Relaxed surfaces of Mn4MoC2 (C2/c)

Miller indices refer to the conventional cell with roughly a = 12.1 Å, b = 4.8 Å, c = 5.3 Å, beta = 97.3°. A slab's termination, or an adsorbate's site, needn't be the most stable one. Unless it was free, the lattice is the bulk crystal's, which may come from another functional.

A (310) slab (16 C, 32 Mn and 8 Mo atoms, net moment 9.2 μB), relaxed in r2SCAN:
56
Lattice="5.3641 0 0 -0.8248 9.4673 0 0 0 26.7476" pbc="T T F"
Mn 3.924 0.166 7.462
C 2.18 7.836 7.633
Mn 0.457 8.846 7.848
Mn 3.826 6.836 7.946
Mn 1.209 6.176 8.278
Mo 3.153 4.073 8.543
C 4.181 2.293 8.606
Mo 0.515 3.475 8.99
C 4.824 5.368 9.04
Mn 2.443 1.449 9.163
Mn 5.205 0.852 9.54
Mn 2.377 8.177 9.664
Mn -0.271 7.535 10.116
C 0.731 9.433 10.206
C 2.162 3.902 10.383
Mn 3.199 5.764 10.479
Mn 3.917 2.947 10.931
Mn 0.473 5.096 10.952
Mn 1.203 2.441 11.426
C 3.418 7.92 11.486
Mo 3.194 0.351 11.617
Mo -0.313 9.235 12.08
C 4.837 1.665 12.234
Mn 1.686 7.113 12.221
Mn 2.412 4.421 12.638
Mn 4.383 6.595 12.673
Mn -0.27 3.769 13.17
C 0.738 5.648 13.249
C 2.152 0.149 13.498
Mn 3.16 2.028 13.577
Mn 0.478 1.376 14.109
Mn 3.046 8.669 14.074
C 3.416 4.132 14.514
Mn 0.379 8.151 14.527
Mo 2.378 6.029 14.668
Mo -0.304 5.446 15.131
Mn 1.686 3.355 15.322
C 4.011 7.344 15.261
Mn 2.417 0.701 15.796
Mn 4.337 2.85 15.817
Mn 5.054 0.032 16.269
C 0.728 1.895 16.365
C 1.334 5.831 16.542
Mn 2.336 7.729 16.632
Mn -0.312 7.087 17.084
Mn 3.049 4.945 17.208
Mn 0.447 4.347 17.584
C 3.43 0.429 17.708
Mo 2.375 2.322 17.757
C 4.073 3.503 18.141
Mo 5.1 1.724 18.204
Mn 0.856 9.088 18.469
Mn 3.603 8.428 18.801
Mn 1.608 6.418 18.899
C -0.115 7.428 19.114
Mn 4.33 5.63 19.286

A (100) slab (8 C, 16 Mn and 4 Mo atoms, net moment 2 μB), relaxed in r2SCAN with the first 12 atoms held:
28
Lattice="4.8763 0 0 0 5.3641 0 0 0 25.393" pbc="T T F"
Mn 0.429 0.563 10.718
Mn 4.448 3.245 10.718
C 3.878 1.557 11.978
C 0.999 4.239 11.978
Mn 2.09 2.51 12.092
Mn 2.786 5.192 12.092
Mo 0.377 0.516 13.301
Mo 4.5 3.198 13.301
Mn 2.786 1.205 14.509
Mn 2.09 3.887 14.509
C 0.999 2.158 14.623
C 3.878 4.84 14.623
Mo 2.807 1.308 7.4
Mo 2.069 3.99 7.4
Mn 0.356 2.032 8.459
Mn 4.52 4.714 8.459
C 1.476 0.283 8.621
C 3.401 2.965 8.621
Mn 2.871 1.306 9.902
Mn 2.006 3.988 9.902
Mn 0.425 0.487 15.842
Mn 4.451 3.169 15.842
Mn 2.013 2.43 17.014
Mn 2.863 5.112 17.014
C 1.305 0.73 17.704
C 3.572 3.412 17.704
Mn 4.438 1.67 18.007
Mn 0.438 4.352 18.007

A (11-1) slab (16 C, 32 Mn and 8 Mo atoms, net moment 6.1 μB), relaxed in r2SCAN:
56
Lattice="6.5385 0 0 2.495 6.8064 0 0 0 27.8637" pbc="T T F"
Mn 7.407 4.544 7.41
Mn 5.854 6.68 7.436
Mn 2.69 2.615 7.741
C 6.788 2.637 7.8
C 7.995 6.389 8.033
Mo 0.821 0.636 8.051
Mn 5.138 4.142 8.526
Mn 5.073 1.544 8.619
Mo 2.754 5.017 9.247
C 4.603 6.119 9.201
C 3.591 2.999 9.586
Mn 7.248 2.99 9.66
Mn 6.873 5.827 9.783
Mn 2.792 1.108 9.977
Mn 6.683 0.567 10.803
Mn 5.105 2.68 11.045
Mn 4.682 5.54 11.224
C 8.47 5.473 11.188
Mo 2.709 3.459 11.549
C 7.38 2.345 11.566
Mn 4.44 0.176 12.187
Mn 6.881 4.339 12.161
Mo 2.077 1.034 12.782
C 3.942 2.156 12.822
Mn 2.571 5.778 13.089
C 5.354 5.811 13.128
Mn 6.215 1.839 13.297
Mn 4.621 3.943 13.508
Mn 1.976 3.386 14.356
Mn 6.92 5.49 14.566
C 1.243 1.517 14.736
Mn 4.026 1.551 14.774
C 2.655 5.173 15.042
Mo 4.519 6.294 15.082
Mn 6.2 0.346 15.677
Mn 6.254 2.99 15.703
Mo 3.888 3.87 16.314
C 5.756 4.984 16.298
Mn 1.914 1.789 16.64
C 4.665 1.855 16.675
Mn 8.03 4.648 16.819
Mn 6.452 6.762 17.06
Mn 3.805 6.221 17.886
Mn 6.262 1.502 18.08
Mn 5.888 4.339 18.204
C 3.005 4.33 18.278
Mo 3.843 2.312 18.617
C 1.993 1.21 18.663
Mn 8.062 5.785 19.244
Mn 1.459 3.187 19.338
C 5.14 0.94 19.83
Mo 5.776 6.693 19.813
Mn 3.906 4.714 20.123
C 6.347 4.692 20.064
Mn 0.743 0.649 20.428
Mn 5.729 2.785 20.453

A (20-1) slab (12 C, 24 Mn and 6 Mo atoms, net moment 5.7 μB), relaxed in r2SCAN:
42
Lattice="4.8763 0 0 2.4382 7.5321 0 0 0 26.3736" pbc="T T F"
Mn 2.771 7.201 7.255
Mn 4.456 2.658 7.624
C 6.11 6.099 7.553
Mo 2.032 4.15 7.886
Mn 4.429 5.386 8.085
Mn 2.768 0.396 8.262
C 1.359 2.258 8.507
C 3.374 4.447 9.499
Mn 6.763 6.017 9.558
Mn 5.186 0.994 9.689
Mo 2.794 2.4 9.982
Mn 5.22 3.755 10.135
C 3.391 0.338 10.46
Mn 4.358 6.319 10.511
C 1.457 2.868 11.635
Mn 2.877 4.438 11.587
Mn 6.962 6.984 11.949
Mo 2.062 0.806 12.117
Mn 4.544 2.186 12.295
Mn 5.307 4.699 12.641
C 3.865 6.3 12.638
C 3.45 1.232 13.736
Mn 2.007 2.833 13.733
Mn 2.771 5.346 14.079
Mo 5.253 6.726 14.257
Mn 0.353 0.548 14.425
C 5.858 4.664 14.739
Mn 4.438 3.094 14.787
Mn 2.956 1.213 15.863
C 3.923 7.194 15.914
Mn 2.094 3.777 16.238
Mo 4.521 5.132 16.392
Mn 2.128 6.538 16.685
Mn 0.551 1.515 16.816
C 3.94 3.085 16.875
C 5.955 5.274 17.866
Mn 4.546 7.136 18.112
Mn 2.886 2.146 18.289
Mo 5.283 3.382 18.488
C 1.205 1.433 18.821
Mn 2.859 4.874 18.75
Mn 4.543 0.331 19.119

A (311) slab (20 C, 40 Mn and 10 Mo atoms, net moment 8.6 μB), relaxed in r2SCAN:
70
Lattice="7.2493 0 0 -2.9393 8.4696 0 0 0 27.18" pbc="T T F"
Mn 3.485 8.283 7.299
C 4.136 6.412 7.823
Mn 2.364 5.621 7.859
C 0.393 6.032 7.987
Mn 5.247 2.146 8.142
Mo 0.1 4.003 8.145
Mn -1.309 7.172 8.059
Mn 1.126 7.836 8.74
Mn 4.726 4.746 8.802
Mo 2.569 2.835 8.852
Mn 0.43 1.171 9.037
C 2.456 0.74 9.098
C 5.752 0.534 9.426
Mn 3.683 7.049 9.717
C 0.926 3.646 10.01
Mn 0.02 5.669 9.983
C 4.171 3.344 10.227
Mn -1.006 3.13 10.497
Mo 4.067 1.232 10.564
Mn -1.015 7.959 10.628
Mn 2.615 4.729 10.664
Mn 1.46 2.192 11.375
Mn 5.083 5.324 11.402
Mo 6.572 0.429 11.483
Mn 1.489 7.033 11.58
C 3.489 6.756 11.806
C -0.435 6.494 11.997
Mn 0.45 4.489 12.231
Mn 4.036 3.088 12.39
C 4.884 1.134 12.628
C 0.975 0.902 12.853
Mn 2.991 0.543 13.01
Mo -2.116 7.222 13.149
Mn 2.996 5.417 13.24
Mn -0.668 2.298 13.262
Mn 1.855 2.773 13.918
Mn 2.501 8.124 13.94
Mo 0.364 6.32 14.031
Mn 5.445 4.529 14.17
C 0.212 4.17 14.327
C 3.552 3.937 14.552
Mn 4.401 1.983 14.79
Mn 0.737 0.583 14.949
C -1.317 7.048 15.183
C 2.008 6.785 15.374
Mn 4.008 6.508 15.6
Mo 1.864 4.642 15.697
Mn -0.273 2.88 15.805
Mn 0.414 8.217 15.778
Mn 5.821 0.343 16.516
Mo 4.369 3.84 16.616
Mn -0.737 5.582 16.552
Mn 2.193 1.942 16.683
C 4.265 1.727 16.953
C 0.261 1.426 17.17
Mn -1.772 7.872 17.197
Mn 1.814 6.492 17.463
C 2.684 4.538 17.754
Mn 0.757 3.9 18.143
C -1.269 4.332 18.082
Mo 5.867 2.236 18.328
Mn 3.71 0.326 18.378
Mn 4.371 5.705 18.44
Mo 1.087 1.068 19.035
Mn 3.189 2.926 19.038
Mn -0.443 6.369 19.121
C -2.145 7.509 19.193
Mn 3.133 7.92 19.321
C 1.361 7.129 19.357
Mn 2.012 5.259 19.881
